Relaxed structures: Pm-3n Nb3Sn(100) on Fm-3m HfN(100)

2 cells of Nb3Sn(100) on 5 of HfN(100), with [01-1] along [01-3]; the film is strained by −4.6% and −4.6% in the plane and +3.6% along its normal. The learned potential PET-MAD placed the film on the substrate, for up to three pairs of terminations. DFT then relaxed up to 6 Å on each side of the interface, with the rest of the substrate held and the rest of the film rigid, and the same atoms of each slab alone.

The interface (30 Hf, 30 N, 30 Nb and 10 Sn atoms), relaxed in r2SCAN+rVV10:
100
Lattice="3.192 6.3839 0 -6.3839 3.192 0 0 0 40.32" pbc="T T F"
N -6.377 3.192 7.277
N -3.185 3.192 7.277
N 0.007 3.192 7.277
N -3.185 6.384 7.277
N 0.007 6.384 7.277
Hf -1.591 1.596 7.478
Hf -4.783 4.788 7.478
Hf -1.591 4.788 7.478
Hf 1.601 4.788 7.478
Hf -1.591 7.98 7.478
N -1.592 1.595 9.616
Hf -6.382 3.191 9.638
Hf -3.19 3.191 9.638
Hf 0.002 3.191 9.638
N -4.784 4.787 9.616
N -1.592 4.787 9.616
N 1.6 4.787 9.616
Hf -3.19 6.383 9.638
Hf 0.002 6.383 9.638
N -1.592 7.979 9.616
N 0 0 11.889
Hf -1.596 1.596 11.889
N -3.192 3.192 11.889
N 0 3.192 11.889
Hf -4.788 4.788 11.889
Hf -1.596 4.788 11.889
Hf 1.596 4.788 11.889
N -3.192 6.384 11.889
N 0 6.384 11.889
Hf -1.596 7.98 11.889
N -1.594 1.593 14.146
N -1.596 4.788 14.108
N -1.598 7.984 14.145
Hf -3.194 3.192 14.161
Hf 0.003 3.195 14.162
N -4.794 4.788 14.155
N 1.601 4.788 14.156
Hf -3.195 6.382 14.162
Hf 0.001 6.385 14.162
Hf 3.192 6.383 14.162
Hf -1.6 1.596 16.438
Hf -1.597 4.789 16.362
Hf -1.592 7.979 16.437
N -3.194 3.191 16.471
N 0.012 3.186 16.453
Hf -4.786 4.773 16.452
Hf 1.592 4.802 16.453
N -3.206 6.39 16.456
N 0.003 6.385 16.472
N 3.191 6.383 16.502
N -1.595 4.791 18.473
N -1.595 1.579 18.588
N -1.596 7.996 18.584
Hf -0.046 3.216 18.727
N -4.786 4.796 18.655
N 1.593 4.78 18.668
Hf -3.145 6.364 18.729
Hf -3.18 3.234 18.799
Hf -0.012 6.341 18.807
Hf -3.193 9.572 18.879
Nb -1.562 1.839 20.793
Nb -1.609 7.762 20.796
Nb -4.668 5.064 20.916
Nb 1.45 4.474 20.954
Sn -1.605 4.788 21.424
Sn 3.183 6.374 22.266
Nb 0.319 6.585 22.441
Nb -3.525 2.997 22.472
Nb -0.849 2.459 23.418
Nb -2.372 7.08 23.402
Sn -4.797 6.361 24.822
Nb -5.221 3.559 24.941
Nb -2.741 4.383 24.892
Nb -0.467 5.149 24.862
Nb 2.001 5.969 24.936
Sn -0.013 7.958 24.989
Nb -0.772 2.379 26.216
Nb -2.438 7.149 26.213
Nb -3.59 2.742 27.635
Nb 1.198 4.338 27.635
Sn -1.604 4.765 27.633
Nb -4.408 5.194 27.634
Nb 0.38 6.79 27.634
Sn -3.2 9.553 27.633
Nb -0.805 2.372 29.002
Nb -2.401 7.159 29.002
Sn -4.795 6.359 30.281
Sn -0.007 7.955 30.281
Nb -5.221 3.557 30.401
Nb -2.775 4.374 30.395
Nb -0.433 5.153 30.401
Nb 2.013 5.97 30.395
Nb -0.807 2.373 31.788
Nb -2.403 7.161 31.788
Nb -3.579 2.695 32.905
Nb 1.209 4.291 32.905
Nb -4.427 5.24 32.907
Nb 0.361 6.836 32.907
Sn -1.607 4.764 33.194
Sn -3.203 9.552 33.194

The strained slab of Pm-3n Nb3Sn(100) alone (30 Nb and 10 Sn atoms), relaxed in r2SCAN+rVV10:
40
Lattice="3.192 6.3839 0 -6.3839 3.192 0 0 0 25.6" pbc="T T F"
Nb -0.99 2.314 6.606
Nb -2.199 7.217 6.606
Sn -1.591 4.768 7.79
Sn -3.186 9.555 7.764
Nb -3.564 2.711 7.946
Nb 1.237 4.263 7.912
Nb -4.418 5.269 7.926
Nb 0.387 6.821 7.952
Nb -0.765 2.381 9.187
Nb -2.416 7.155 9.188
Nb -5.223 3.558 10.611
Nb -2.748 4.384 10.611
Nb -0.434 5.154 10.614
Nb 2.042 5.979 10.61
Sn 0.005 7.961 10.646
Sn -4.783 6.365 10.681
Nb -0.799 2.372 11.985
Nb -2.383 7.163 11.985
Nb -3.575 2.745 13.373
Nb 1.213 4.341 13.373
Sn -1.59 4.768 13.372
Nb -4.393 5.196 13.373
Nb 0.395 6.792 13.373
Sn -3.186 9.556 13.372
Nb -0.79 2.374 14.741
Nb -2.386 7.162 14.741
Sn -4.78 6.362 16.02
Sn 0.008 7.958 16.02
Nb -5.207 3.56 16.14
Nb -2.76 4.377 16.134
Nb -0.418 5.156 16.14
Nb 2.028 5.973 16.134
Nb -0.792 2.376 17.527
Nb -2.388 7.164 17.527
Nb -3.564 2.697 18.644
Nb 1.224 4.293 18.644
Nb -4.413 5.242 18.646
Nb 0.375 6.838 18.646
Sn -1.592 4.767 18.933
Sn -3.188 9.555 18.933

The interface (30 Hf, 30 N, 30 Nb and 10 Sn atoms), relaxed in r2SCAN+rVV10:
100
Lattice="3.192 6.3839 0 -6.3839 3.192 0 0 0 40.32" pbc="T T F"
N -6.377 3.192 7.031
N -3.185 3.192 7.031
N 0.007 3.192 7.031
N -3.185 6.384 7.031
N 0.007 6.384 7.031
Hf -1.591 1.596 7.232
Hf -4.783 4.788 7.232
Hf -1.591 4.788 7.232
Hf 1.601 4.788 7.232
Hf -1.591 7.98 7.232
N -1.592 1.595 9.37
Hf -6.382 3.191 9.392
Hf -3.19 3.191 9.392
Hf 0.002 3.191 9.392
N -4.784 4.787 9.37
N -1.592 4.787 9.37
N 1.6 4.787 9.37
Hf -3.19 6.383 9.392
Hf 0.002 6.383 9.392
N -1.592 7.979 9.37
N 0 0 11.643
Hf -1.596 1.596 11.643
N -3.192 3.192 11.643
N 0 3.192 11.643
Hf -4.788 4.788 11.643
Hf -1.596 4.788 11.643
Hf 1.596 4.788 11.643
N -3.192 6.384 11.643
N 0 6.384 11.643
Hf -1.596 7.98 11.643
Hf -0.001 0.001 13.909
N -1.596 1.592 13.913
Hf -3.195 3.193 13.939
Hf 0.009 3.186 13.922
N -4.794 4.785 13.873
N -1.596 4.788 13.87
N 1.602 4.792 13.873
Hf -3.201 6.391 13.922
Hf 0.002 6.383 13.939
N -1.597 7.984 13.913
Hf -1.597 4.789 16.148
N -0.001 0.001 16.206
Hf -1.564 1.588 16.229
N -3.187 3.177 16.215
N -0.002 3.19 16.241
Hf -4.799 4.783 16.17
Hf 1.606 4.795 16.17
N -3.192 6.388 16.242
N -0.006 6.401 16.215
Hf -1.629 7.99 16.229
N -4.83 4.733 18.302
N -1.597 4.789 18.304
N 1.637 4.846 18.302
Hf -3.192 3.22 18.433
Hf -0.001 6.359 18.432
N -1.583 1.606 18.47
N -1.61 7.973 18.47
Hf 0.023 3.232 18.559
Hf -3.217 6.346 18.56
Hf -0.001 0.001 18.957
Nb -1.8 1.907 20.787
Nb -1.394 7.675 20.787
Sn -3.903 3.977 21.204
Sn 0.709 5.604 21.203
Nb 0.446 2.785 21.413
Nb -3.64 6.797 21.413
Nb -0.002 0.004 22.3
Nb -1.598 4.794 22.453
Sn -0.815 2.394 23.927
Nb -3.607 2.822 23.9
Nb 1.183 4.453 23.916
Nb -4.379 5.135 23.912
Nb 0.411 6.765 23.894
Sn -2.381 7.193 23.927
Nb -0.002 0.006 25.198
Nb -1.598 4.794 25.226
Nb -1.969 2.013 26.636
Nb 0.367 2.789 26.638
Sn -3.993 3.997 26.638
Sn 0.795 5.593 26.638
Nb -3.565 6.801 26.636
Nb -1.229 7.577 26.638
Nb -0.004 0.008 28.008
Nb -1.6 4.796 28.008
Sn -0.8 2.402 29.316
Sn -2.396 7.19 29.316
Nb -3.605 2.832 29.398
Nb 1.183 4.428 29.398
Nb -4.383 5.166 29.399
Nb 0.405 6.762 29.399
Nb -0.005 0.008 30.793
Nb -1.601 4.795 30.793
Nb -1.927 2.029 32.023
Nb 0.315 2.776 32.038
Nb -3.523 6.817 32.023
Nb -1.281 7.564 32.038
Sn -3.996 3.999 32.213
Sn 0.792 5.595 32.213
Nb -0.006 0.013 33.35
Nb -1.602 4.801 33.35

The strained slab of Pm-3n Nb3Sn(100) alone (30 Nb and 10 Sn atoms), relaxed in r2SCAN+rVV10:
40
Lattice="3.192 6.3839 0 -6.3839 3.192 0 0 0 25.6" pbc="T T F"
Sn -3.993 4.001 6.574
Sn 0.795 5.597 6.572
Nb -1.933 2.028 6.925
Nb 0.324 2.781 6.914
Nb -3.529 6.816 6.924
Nb -1.272 7.568 6.914
Nb -0.002 0.012 7.99
Nb -1.598 4.801 7.99
Nb -3.605 2.846 9.441
Nb 1.183 4.443 9.442
Nb -4.376 5.159 9.438
Nb 0.412 6.755 9.437
Sn -0.799 2.407 9.556
Sn -2.395 7.195 9.556
Nb -0.002 0.012 10.847
Nb -1.599 4.801 10.847
Nb -1.969 2.019 12.218
Nb 0.367 2.795 12.22
Sn -3.993 4.003 12.22
Sn 0.795 5.599 12.22
Nb -3.565 6.808 12.218
Nb -1.229 7.583 12.22
Nb -0.003 0.015 13.59
Nb -1.599 4.803 13.59
Sn -0.8 2.408 14.898
Sn -2.396 7.196 14.898
Nb -3.605 2.838 14.98
Nb 1.183 4.434 14.98
Nb -4.383 5.172 14.981
Nb 0.405 6.768 14.981
Nb -0.004 0.014 16.375
Nb -1.601 4.802 16.375
Nb -1.927 2.035 17.605
Nb 0.315 2.782 17.62
Nb -3.523 6.823 17.605
Nb -1.281 7.57 17.62
Sn -3.996 4.005 17.795
Sn 0.792 5.601 17.795
Nb -0.006 0.019 18.932
Nb -1.602 4.807 18.932
